Computed properties of Nb6Ga2C (P4/mmm)

Nb6Ga2C was built from Ti6Ga2C (P4/mmm; itself a constructed crystal) by replacing Ti by Nb.

How was it computed?
We optimised the atoms and lattice with plane-wave r2SCAN in our DFT code, keeping the symmetry. We then ran PBEsol+SOC (VASP) on the result. For comparison we relaxed it with the hybrid HSE06 (our DFT code) and PBEsol (our DFT code).

Computing times, on virtual CPUs of a shared Intel Xeon server
Method | k-points | One run
r2SCAN (our DFT code) | 8×8×4 | 3.4 min on 1 CPU
PBEsol (our DFT code) | 8×8×4 | 2.3 min on 1 CPU
PBEsol+SOC (VASP) | 8×8×4 | not given
r2SCAN (our DFT code, second run) | 8×8×4 | 2.2 min on 1 CPU
HSE06 (our DFT code) | 8×8×4 | 4 min on 6 CPUs
HSE12s (our DFT code) | 8×8×4 | 3.2 min on 8 CPUs
PBEsol+DMFT (w2dynamics) | 8×8×6 | not given
One run is the wall time to compute the 9-atom cell from scratch, at fixed geometry with those k-points, plus any analysis of its bands, orbitals and charges, which differs between methods. DMFT's k-points and times are for primitive cells, which can have fewer atoms, and one run covers its bands and all the iterations of its loop.

The formation energy's elemental references include diamond-cubic C. HSE06 tends to make a metal's bands too wide and its moments too large, so a GGA is often nearer to measurement. The density of states is a broadened average over interpolated bands, and can be 20% or more from the value at the Fermi level itself.

What does the calculation predict?
Property | Method and value
Formation energy (eV/atom) | r2SCAN gives −0.310, HSE06 gives −0.343, PBEsol gives −0.281
Volume per atom (Å³) | r2SCAN gives 16.18, HSE06 gives 16.03, PBEsol gives 15.81
Bulk modulus (GPa) | PBEsol gives 190
Density of states at E_F (states/eV per atom) | r2SCAN gives 0.58, HSE06 gives 0.43, PBEsol gives 0.64, PBEsol+SOC gives 0.65
Shear modulus (GPa) | PBEsol gives 56
Debye temperature from elasticity (K) | PBEsol gives 347
Highest phonon at Γ (cm⁻¹) | r2SCAN gives 693, PBEsol gives 718

It has no band gap in r2SCAN, and the states at the Fermi level are mainly Nb d. It has none in HSE06 or HSE12s either. The machine-learned potential MACE-MPA-0 disagrees on the highest TO phonon at Γ, giving 472 cm⁻¹. Dynamical mean-field theory (PBEsol+DMFT in w2dynamics; U = 3 eV and J = 0.48 eV on Nb d) describes the paramagnet at 600 K. Such results depend on U and J. The paramagnet is a Fermi liquid. It has a mass enhancement of 1.1 and no large unscreened d moment.

What is known of its stability?
At 0 K, r2SCAN finds no imaginary vibration at the zone centre, though the machine-learned potential MACE-MPA-0 finds a vibration that is very soft or unstable.

Where are the atoms?
The crystal is tetragonal, P4/mmm (No. 123), with a = 4.402 Å, c = 7.514 Å. Its sites are C 1a (0, 0, 0); Nb 2e (0, 1/2, 1/2), 2f (0, 1/2, 0), 2g (0, 0, 0.280); Ga 2h (1/2, 1/2, 0.253).